Relaxed structures from a DFT study of interstitial O in a stack of amorphous Al2O3 between Ru(0001) electrodes

They can include metastable forms and reference structures, such as a clean host or a free molecule. Learned potentials proposed many of the starting structures, and made any amorphous part.

A periodic cell (Al56O85Ru75), relaxed in r2SCAN:
216
Lattice="9.7515 0 0 0.3751 9.7442 0 0.039 -0.5959 27.3026" pbc="T T T"
Ru 3.368 0.399 0.008
Ru 1.448 2.363 0.026
Ru 9.369 4.269 0.001
Ru 2.166 4.996 0.041
Ru 5.546 8.21 0.037
Ru 5.971 1.035 0.052
Ru 0.312 1.233 2.029
Ru 8.178 3.191 2.017
Ru 6.342 5.174 2.012
Ru 8.951 5.837 2.04
Ru 7.086 7.762 2.045
Ru 2.585 9.068 2.039
Ru 7.473 0.609 2.062
Ru 2.985 1.912 2.078
Ru 5.565 2.583 2.071
Ru 1.056 3.851 2.1
Ru 3.737 4.496 2.063
Ru 1.825 6.504 2.052
Ru 4.451 7.098 2.063
Ru 9.717 8.395 2.05
Ru 5.209 9.697 2.069
Ru 1.497 2.157 4.128
Ru 9.133 4.348 4.111
Ru 2.332 5.066 4.12
Ru 3.351 0.412 4.22
Ru 5.962 1.053 4.223
Ru 8.591 1.704 4.207
Ru 4.064 3 4.224
Ru 6.698 3.633 4.21
Ru 4.846 5.594 4.215
Ru 7.464 6.275 4.229
Ru 0.316 6.884 4.222
Ru 2.96 7.567 4.205
Ru 5.583 8.192 4.216
Ru 8.216 8.846 4.212
Ru 1.069 9.486 4.236
O 1.059 3.855 4.925
Ru 4.827 -0.029 6.329
Ru 7.455 0.635 6.372
Ru 0.337 1.263 6.437
Ru 5.594 2.563 6.358
Ru 8.224 3.227 6.438
Ru 3.696 4.532 6.404
Ru 6.338 5.153 6.351
Ru 8.965 5.788 6.422
Ru 1.825 6.472 6.368
Ru 4.458 7.099 6.38
Ru 7.08 7.755 6.386
Ru 9.716 8.399 6.386
Ru 2.577 9.076 6.393
Ru 2.942 1.904 6.465
Ru 1.052 3.854 6.826
Ru 5.912 1.015 8.418
Ru 4.104 3.019 8.436
Ru 6.669 3.637 8.416
Ru 4.853 5.65 8.425
Ru 2.935 7.518 8.427
Ru 5.57 8.193 8.443
Ru 8.231 8.822 8.408
Ru 1.128 9.45 8.444
Ru 3.336 0.366 8.478
Ru 8.57 1.616 8.467
Ru 7.456 6.266 8.452
Ru 0.331 6.911 8.472
Ru 1.512 2.246 8.634
Ru 2.307 5.047 8.551
Ru 9.249 4.358 8.657
O 4.802 -0.049 9.942
O 6.206 3.414 10.304
O 8.615 1.111 10.511
Al 2.694 3.997 10.717
Al 7.802 7.199 10.82
O 1.559 2.48 11.059
Al 9.519 2.47 11.12
O 8.915 4.181 11.102
Al 7.079 4.431 11.377
O 7.266 8.78 11.38
Al 5.243 -0.079 11.681
O 6.568 6.116 11.667
O 3.988 3.625 11.927
Al 7.864 0.463 11.999
O 1.855 5.017 11.994
Al 9.892 5.206 12.221
O 9.075 6.763 12.155
O 6.307 1.199 12.383
O 3.912 1.035 12.453
Al 2.333 1.78 12.486
O 9.125 1.954 12.798
Al 5.324 2.65 12.78
O 4.917 8.434 12.794
O 6.889 3.636 12.931
Al 5.679 6.834 13.035
O 1.605 0.34 13.208
Al 3.101 4.555 13.278
O 9 9.235 13.311
O 4.265 5.933 13.497
Al 8.741 7.568 13.743
Al 3.652 9.434 13.692
O 2.348 2.91 13.809
O 9.454 4.494 13.805
Al 9.73 0.665 14.037
Al 8.166 3.201 14.171
O 7.039 7.198 14.233
O 4.839 3.182 14.436
O 2.331 5.227 14.779
O 10 6.997 14.893
O 3.244 8.164 14.96
O 8.526 1.631 15.113
O 3.683 0.721 15.191
Al 0.618 5.218 15.151
Al 3.619 6.389 15.216
Al 3.327 2.489 15.264
O 0.548 -0.139 15.566
O 7.342 4.016 15.602
O 5.264 5.944 15.838
Al 5.554 4.135 15.894
Al 6.64 7.3 16.013
Al 1.22 7.912 16.102
O 1.872 2.314 16.428
O 7.945 8.647 16.427
Al 3.845 9.196 16.385
Al 7.734 0.697 16.473
O 3.961 3.552 16.636
O 9.773 4.753 16.648
O 6.224 1.415 16.846
O 2.568 6.796 16.767
Al 0.882 0.983 16.881
O 5.301 8.347 16.881
Al 8.122 4.584 17.16
O 7.516 6.348 17.348
O 2.13 -0.188 17.6
O 0.459 8.007 17.718
O 9.075 1.183 17.757
Al 2.677 3.088 17.821
O 6.187 3.99 17.811
Al 8.516 7.673 18.112
Al 5.634 2.279 18.174
Al 2.979 6.251 18.361
O 4.723 6.358 18.615
Al 5.646 7.881 18.551
O 3.906 1.963 18.656
O 8.63 3.942 18.841
O 2.546 4.634 18.822
O 1.244 2.552 19.004
O 7.225 8.572 19.025
Al 1.529 8.738 18.979
Al 9.216 2.258 19.217
Al 5.633 4.99 19.164
O 6.628 1.669 19.612
O 2.546 7.425 19.583
O 4.905 8.92 19.734
O 9.047 6.798 19.768
Al 1.658 3.869 20.145
O 10.046 9.166 20.143
Al 8.517 5.137 20.235
O 6.753 5.86 20.176
Al 6.133 0.009 20.269
Al 3.423 1.462 20.271
O 5.029 3.829 20.268
O 2.247 0.154 20.482
Al 3.58 8.237 20.815
Al 6.263 2.873 20.936
O 9.418 1.824 21.036
Al 8.899 8.07 21.06
O 2.698 2.873 21.154
O 7.777 3.809 21.202
O 0.528 4.755 21.162
O 4.826 1.016 21.294
Al 0.716 0.37 21.549
O 7.266 -0.427 21.571
O 4.882 7.303 21.8
Al 6.304 6.224 21.851
O 7.967 6.781 22.284
O 2.593 8.065 22.312
Al 8.426 2.608 22.364
O 6.499 2.365 22.607
O 9.892 8.798 22.574
Al 2.652 2.723 22.889
O 1.649 1.275 23.014
Al 0.601 4.795 22.951
Al 5.034 0.939 23.064
O 5.956 5.061 23.13
Al 7.948 -0.163 23.331
Al 4.129 7.744 23.401
O 4.216 2.437 23.584
O 9.118 3.758 23.57
O 2.149 4.241 23.582
Al 1.454 7.767 23.642
O 3.785 -0.224 23.718
O 8.671 1.389 23.697
O 0.408 6.342 23.728
Al 5.662 3.452 23.882
O 6.293 0.216 23.97
Al 8.468 6.704 24.001
Al 2.281 0.401 24.446
O 2.973 6.763 24.365
O 5.636 7.435 24.356
O 8.281 8.307 24.658
Al 5.933 5.8 24.877
Al 8.564 2.675 24.998
Al 2.891 5.124 25.034
O 1.513 8.944 24.957
O 6.818 3.046 25.144
O 4.637 4.602 25.102
O 7.654 5.704 25.14
Al 6.555 8.735 25.203
O 2.827 1.343 25.811
Ru 1.134 8.863 27.209
Ru 8.63 1.102 27.282
Ru 4.077 2.364 27.289
Ru 6.729 3.03 27.257
Ru 4.838 4.967 27.283
Ru 7.541 5.678 27.269
Ru 0.397 6.251 27.299
Ru 3.014 6.963 27.291
Ru 8.275 8.286 27.278

A periodic cell (Al56O85Ru75), relaxed in r2SCAN:
216
Lattice="9.7515 0 0 0.3751 9.7442 0 0.039 -0.5959 27.3026" pbc="T T T"
Ru 3.371 0.403 0.006
Ru 5.982 1.033 0.041
Ru 8.6 1.706 0.003
Ru 4.034 2.966 0.005
Ru 2.17 4.996 0.038
Ru 0.353 6.851 0.012
Ru 5.557 8.224 0.034
Ru 0.34 1.253 2.048
Ru 5.602 2.576 2.049
Ru 8.198 3.211 2.032
Ru 6.371 5.173 2.001
Ru 1.828 6.507 2.044
Ru 4.45 7.127 2.043
Ru 7.103 7.771 2.037
Ru 2.584 9.061 2.034
Ru 4.843 -0.033 2.062
Ru 7.478 0.606 2.067
Ru 2.934 1.903 2.079
Ru 1.03 3.826 2.091
Ru 3.712 4.501 2.064
Ru 8.971 5.822 2.065
Ru 9.717 8.412 2.056
Ru 4.14 2.813 4.114
Ru 2.027 5.003 4.108
Ru 4.981 5.724 4.096
Ru 3.309 0.394 4.221
Ru 6.005 1.077 4.219
Ru 8.597 1.7 4.211
Ru 1.479 2.345 4.248
Ru 6.705 3.662 4.208
Ru 9.323 4.279 4.228
Ru 7.47 6.251 4.228
Ru 0.34 6.936 4.223
Ru 2.974 7.549 4.199
Ru 5.592 8.201 4.214
Ru 8.224 8.851 4.215
Ru 1.091 9.495 4.231
O 3.71 4.515 4.891
Ru 4.834 -0.016 6.33
Ru 7.463 0.635 6.364
Ru 0.339 1.273 6.39
Ru 5.602 2.558 6.392
Ru 8.226 3.219 6.389
Ru 1.079 3.879 6.439
Ru 6.33 5.173 6.38
Ru 8.983 5.809 6.374
Ru 1.825 6.473 6.37
Ru 4.477 7.09 6.428
Ru 7.085 7.755 6.393
Ru 9.724 8.415 6.374
Ru 2.594 9.068 6.392
Ru 2.981 1.918 6.472
Ru 3.727 4.517 6.787
Ru 5.93 1.013 8.428
Ru 8.596 1.643 8.447
Ru 6.698 3.652 8.419
Ru 7.489 6.266 8.443
Ru 2.923 7.516 8.44
Ru 8.239 8.828 8.408
Ru 1.139 9.485 8.419
Ru 3.33 0.371 8.479
Ru 1.468 2.331 8.502
Ru 9.338 4.34 8.486
Ru 0.328 6.902 8.459
Ru 5.579 8.215 8.455
Ru 4.144 2.95 8.599
Ru 2.146 5.017 8.567
Ru 4.902 5.709 8.575
O 4.795 -0.029 9.95
O 6.152 3.422 10.291
O 8.614 1.122 10.495
Al 2.67 3.984 10.724
Al 7.793 7.197 10.817
O 1.542 2.491 11.082
Al 9.513 2.474 11.128
O 8.891 4.167 11.119
Al 7.064 4.417 11.371
O 7.264 8.782 11.375
Al 5.241 -0.077 11.686
O 6.55 6.11 11.652
O 3.971 3.625 11.938
Al 7.866 0.468 11.993
O 1.839 5.026 11.995
Al 9.87 5.195 12.22
O 9.057 6.756 12.155
O 6.305 1.201 12.377
O 3.911 1.043 12.466
Al 2.327 1.788 12.496
O 9.103 1.939 12.797
Al 5.307 2.641 12.792
O 4.91 8.434 12.79
O 6.87 3.633 12.93
Al 5.67 6.83 13.03
O 1.601 0.344 13.214
Al 3.081 4.564 13.278
O 8.995 9.228 13.307
O 4.258 5.93 13.499
Al 8.731 7.564 13.741
Al 3.647 9.435 13.697
O 2.343 2.916 13.822
O 9.445 4.484 13.81
Al 9.721 0.659 14.038
Al 8.151 3.195 14.169
O 7.029 7.195 14.229
O 4.841 3.166 14.451
O 2.319 5.235 14.78
O 9.987 6.993 14.894
O 3.242 8.161 14.96
O 8.519 1.626 15.115
O 3.676 0.718 15.198
Al 0.607 5.214 15.151
Al 3.614 6.388 15.219
Al 3.323 2.488 15.272
O 0.542 -0.144 15.568
O 7.337 4.013 15.603
O 5.258 5.94 15.84
Al 5.548 4.131 15.899
Al 6.633 7.296 16.012
Al 1.21 7.905 16.101
O 1.867 2.31 16.434
O 7.938 8.642 16.426
Al 3.837 9.191 16.389
Al 7.729 0.693 16.475
O 3.951 3.558 16.64
O 9.768 4.755 16.653
O 2.565 6.799 16.77
Al 0.877 0.978 16.883
O 6.219 1.41 16.851
O 5.296 8.343 16.882
Al 8.117 4.581 17.161
O 7.508 6.344 17.349
O 2.124 -0.19 17.604
O 0.452 8.002 17.718
O 9.07 1.179 17.758
Al 2.672 3.085 17.825
O 6.182 3.986 17.811
Al 8.51 7.668 18.111
Al 5.632 2.276 18.179
Al 2.977 6.248 18.363
O 4.72 6.356 18.618
Al 5.642 7.878 18.551
O 3.903 1.959 18.657
O 8.625 3.939 18.842
O 2.543 4.632 18.825
O 1.239 2.55 19.006
O 7.222 8.569 19.025
Al 1.523 8.732 18.977
Al 9.211 2.255 19.217
Al 5.632 4.988 19.164
O 6.631 1.666 19.613
O 2.542 7.422 19.584
O 4.903 8.919 19.735
O 9.046 6.796 19.767
Al 1.656 3.865 20.147
O 10.045 9.165 20.143
Al 8.516 5.135 20.235
O 6.753 5.857 20.176
Al 6.133 0.006 20.269
Al 3.423 1.456 20.272
O 5.031 3.824 20.268
O 2.248 0.15 20.491
Al 3.578 8.233 20.815
Al 6.266 2.871 20.935
O 9.417 1.822 21.037
Al 8.9 8.067 21.06
O 2.698 2.869 21.153
O 7.779 3.808 21.205
O 0.528 4.754 21.161
O 4.828 1.013 21.294
Al 0.715 0.371 21.549
O 7.267 -0.432 21.573
O 4.882 7.297 21.797
Al 6.306 6.222 21.851
O 7.971 6.778 22.282
O 2.595 8.05 22.316
Al 8.428 2.607 22.366
O 6.502 2.36 22.605
O 9.895 8.797 22.574
Al 2.656 2.722 22.887
Al 0.605 4.795 22.949
O 1.652 1.275 23.015
Al 5.038 0.937 23.062
O 5.963 5.055 23.127
Al 7.95 -0.165 23.33
Al 4.131 7.737 23.399
O 4.219 2.434 23.582
O 9.126 3.754 23.569
O 2.157 4.244 23.575
Al 1.456 7.767 23.646
O 3.789 -0.23 23.713
O 8.675 1.387 23.697
O 0.413 6.341 23.728
Al 5.665 3.449 23.879
O 6.296 0.215 23.972
Al 8.473 6.702 23.999
O 5.645 7.426 24.341
Al 2.289 0.4 24.443
O 2.978 6.767 24.382
O 8.284 8.305 24.657
Al 5.941 5.794 24.875
Al 8.573 2.669 24.998
Al 2.894 5.119 25.032
O 1.518 8.947 24.958
O 6.827 3.047 25.134
O 4.642 4.602 25.1
O 7.662 5.701 25.141
Al 6.555 8.725 25.194
O 2.842 1.343 25.807
Ru 6.744 3.033 27.242
Ru 1.132 8.872 27.21
Ru 1.478 1.762 27.296
Ru 9.407 3.683 27.292
Ru 4.835 4.952 27.288
Ru 7.556 5.686 27.271
Ru 3.018 6.969 27.264
Ru 8.28 8.287 27.276

A periodic cell (Al56O85Ru75), relaxed in r2SCAN:
216
Lattice="9.7515 0 0 0.3751 9.7442 0 0.039 -0.5959 27.3026" pbc="T T T"
Ru 3.351 0.415 0.005
Ru 5.959 1.04 0.049
Ru 8.578 1.71 0.002
Ru 1.44 2.355 0.021
Ru 4.022 2.958 0.004
Ru 2.147 4.993 0.03
Ru 0.341 6.85 0.006
Ru 5.534 8.223 0.029
Ru 0.31 1.247 2.046
Ru 8.187 3.214 2.034
Ru 6.313 5.175 2.011
Ru 8.924 5.798 2.04
Ru 1.813 6.482 2.039
Ru 4.464 7.092 2.043
Ru 7.077 7.772 2.032
Ru 9.692 8.433 2.023
Ru 2.559 9.104 2.02
Ru 4.818 -0.031 2.062
Ru 7.446 0.616 2.065
Ru 2.948 1.925 2.1
Ru 5.564 2.58 2.074
Ru 1.02 3.832 2.093
Ru 3.713 4.498 2.059
Ru 2.236 4.77 4.106
Ru 9.867 6.958 4.106
Ru 3.073 7.692 4.086
Ru 3.3 0.416 4.225
Ru 5.949 1.063 4.225
Ru 8.568 1.705 4.209
Ru 1.432 2.333 4.25
Ru 4.096 3.015 4.226
Ru 6.692 3.652 4.201
Ru 9.309 4.31 4.218
Ru 4.808 5.611 4.212
Ru 7.426 6.235 4.224
Ru 5.576 8.19 4.219
Ru 8.215 8.883 4.213
Ru 1.07 9.483 4.232
O 1.812 6.477 4.868
Ru 4.799 -0.034 6.331
Ru 5.589 2.572 6.346
Ru 6.306 5.165 6.345
Ru 7.438 0.637 6.363
Ru 0.311 1.264 6.399
Ru 2.944 1.921 6.417
Ru 8.206 3.226 6.382
Ru 1.052 3.859 6.436
Ru 3.687 4.514 6.396
Ru 8.94 5.819 6.404
Ru 4.427 7.125 6.427
Ru 7.063 7.758 6.402
Ru 9.676 8.411 6.431
Ru 2.57 9.063 6.442
Ru 1.786 6.488 6.762
Ru 5.886 1.022 8.41
Ru 8.58 1.658 8.448
Ru 4.093 3.017 8.422
Ru 6.668 3.652 8.398
Ru 4.812 5.625 8.441
Ru 7.431 6.261 8.446
Ru 8.191 8.848 8.435
Ru 3.316 0.397 8.475
Ru 1.467 2.335 8.485
Ru 9.328 4.312 8.495
Ru 2.243 4.883 8.518
Ru 5.553 8.203 8.458
Ru 1.085 9.476 8.465
Ru 9.959 6.941 8.592
Ru 2.968 7.577 8.574
O 4.778 -0.049 9.95
O 6.25 3.435 10.289
O 8.646 1.123 10.491
Al 2.708 3.977 10.733
Al 7.844 7.205 10.826
O 1.579 2.486 11.086
Al 9.548 2.475 11.123
O 8.937 4.172 11.129
Al 7.118 4.423 11.391
O 7.295 8.793 11.355
Al 5.264 -0.076 11.676
O 6.604 6.115 11.659
O 4.019 3.626 11.933
Al 7.894 0.474 11.991
O 1.883 5.022 12.002
Al 9.917 5.194 12.232
O 9.101 6.756 12.169
O 6.329 1.204 12.365
O 3.934 1.035 12.467
Al 2.348 1.773 12.499
O 9.132 1.93 12.793
Al 5.341 2.645 12.791
O 4.947 8.431 12.783
O 6.905 3.632 12.944
Al 5.703 6.829 13.028
O 1.627 0.331 13.22
Al 3.125 4.553 13.283
O 9.009 9.225 13.311
O 4.294 5.927 13.498
Al 3.684 9.43 13.695
O 2.374 2.91 13.817
O 9.48 4.477 13.818
Al 8.758 7.56 13.752
Al 9.745 0.65 14.038
Al 8.183 3.194 14.181
O 7.055 7.19 14.236
O 4.863 3.171 14.449
O 2.354 5.227 14.783
O 10.009 6.985 14.905
O 3.292 8.157 14.952
O 8.548 1.623 15.118
O 3.7 0.717 15.201
Al 0.642 5.208 15.159
Al 3.642 6.389 15.215
Al 3.346 2.483 15.271
O 0.562 -0.156 15.569
O 7.362 4.009 15.613
O 5.28 5.936 15.847
Al 5.571 4.129 15.906
Al 6.653 7.293 16.017
Al 1.209 7.9 16.121
O 1.881 2.309 16.428
O 7.958 8.641 16.432
Al 3.855 9.184 16.387
Al 7.748 0.691 16.477
O 3.97 3.548 16.641
O 9.797 4.753 16.661
O 6.238 1.411 16.847
O 2.577 6.806 16.765
Al 0.895 0.974 16.88
O 5.316 8.341 16.884
Al 8.143 4.582 17.165
O 7.529 6.341 17.353
O 2.139 -0.194 17.602
O 0.462 8.003 17.735
O 9.089 1.174 17.761
Al 2.682 3.085 17.822
O 6.19 3.982 17.817
Al 8.521 7.667 18.126
Al 5.637 2.271 18.173
Al 2.98 6.251 18.359
O 4.724 6.353 18.614
Al 5.65 7.872 18.554
O 3.909 1.957 18.656
O 8.637 3.934 18.844
O 2.548 4.634 18.82
O 1.251 2.55 19.005
O 7.228 8.565 19.033
Al 1.535 8.745 18.99
Al 9.227 2.252 19.218
Al 5.631 4.984 19.165
O 6.62 1.662 19.616
O 2.543 7.419 19.583
O 4.903 8.913 19.73
O 9.046 6.789 19.776
Al 1.661 3.87 20.144
Al 8.515 5.13 20.237
O 6.752 5.853 20.177
O 10.04 9.155 20.151
Al 6.126 0.004 20.273
Al 3.417 1.457 20.267
O 5.025 3.828 20.274
O 2.237 0.149 20.466
Al 3.578 8.231 20.808
Al 6.261 2.872 20.934
O 9.418 1.815 21.035
Al 8.89 8.063 21.066
O 2.696 2.868 21.153
O 7.776 3.801 21.201
O 0.526 4.749 21.162
O 4.812 0.999 21.296
O 7.257 -0.434 21.579
Al 0.712 0.359 21.552
O 4.867 7.288 21.788
Al 6.296 6.218 21.851
O 7.959 6.777 22.288
O 2.584 8.075 22.307
Al 8.422 2.597 22.362
O 6.492 2.354 22.603
O 9.881 8.789 22.581
Al 2.647 2.717 22.887
O 1.647 1.266 23.009
Al 0.592 4.79 22.951
Al 5.031 0.934 23.063
O 5.953 5.047 23.123
Al 7.939 -0.17 23.339
Al 4.121 7.738 23.389
O 4.209 2.429 23.582
O 9.11 3.75 23.566
O 2.141 4.235 23.578
Al 1.447 7.764 23.638
O 3.784 -0.232 23.721
O 8.666 1.382 23.697
O 0.401 6.337 23.73
Al 5.654 3.444 23.878
O 6.286 0.214 23.979
Al 8.46 6.7 24.005
O 5.637 7.421 24.319
Al 2.28 0.396 24.443
O 2.965 6.762 24.355
O 8.268 8.301 24.672
Al 5.924 5.794 24.87
Al 8.553 2.668 24.994
Al 2.88 5.124 25.024
O 1.508 8.942 24.952
O 6.808 3.04 25.141
O 4.623 4.599 25.09
O 7.644 5.695 25.139
Al 6.526 8.72 25.195
O 2.819 1.35 25.805
Ru 1.116 8.873 27.193
Ru 6.723 3.028 27.257
Ru 9.393 3.666 27.285
Ru 4.822 4.957 27.265
Ru 7.528 5.682 27.267
Ru 2.992 6.969 27.282
Ru 8.251 8.289 27.263
